Relaxed surfaces of Sr2GaN (Cmcm)

Miller indices refer to the conventional cell with roughly a = 3.8 Å, b = 19.4 Å, c = 5.2 Å. A slab's termination, or an adsorbate's site, needn't be the most stable one. Unless it was free, the lattice is the bulk crystal's, which may come from another functional.

A (150) slab (8 Ga, 8 N and 16 Sr atoms), relaxed in r2SCAN with the first 16 atoms held:
32
Lattice="5.0913 0 0 0 13.9089 0 0 0 24.5585" pbc="T T F"
Ga 3.818 3.263 10.467
Sr 3.818 11.824 10.662
Sr 1.273 0.795 10.75
N 3.818 9.22 10.822
Sr 3.818 6.683 11.042
N 1.273 12.167 10.97
Sr 1.273 9.563 11.13
Ga 1.273 4.215 11.325
Ga 3.818 0.77 13.233
Sr 3.818 9.331 13.428
Sr 1.273 12.212 13.517
N 3.818 6.728 13.588
N 1.273 9.674 13.737
Sr 3.818 4.19 13.808
Sr 1.273 7.07 13.897
Ga 1.273 1.723 14.092
Sr 3.818 0.204 7.57
Sr 1.273 3.032 7.938
N 1.273 0.663 8.182
N 3.818 11.618 8.173
Ga 3.818 5.037 8.345
Sr 1.273 12.062 8.262
Sr 3.818 9.144 8.36
Ga 1.273 6.138 9.04
Ga 3.818 12.756 15.518
Sr 1.273 9.75 16.198
Ga 1.273 13.857 16.213
Sr 3.818 6.832 16.297
N 3.818 4.322 16.376
N 1.273 7.276 16.385
Sr 3.818 1.954 16.621
Sr 1.273 4.781 16.988
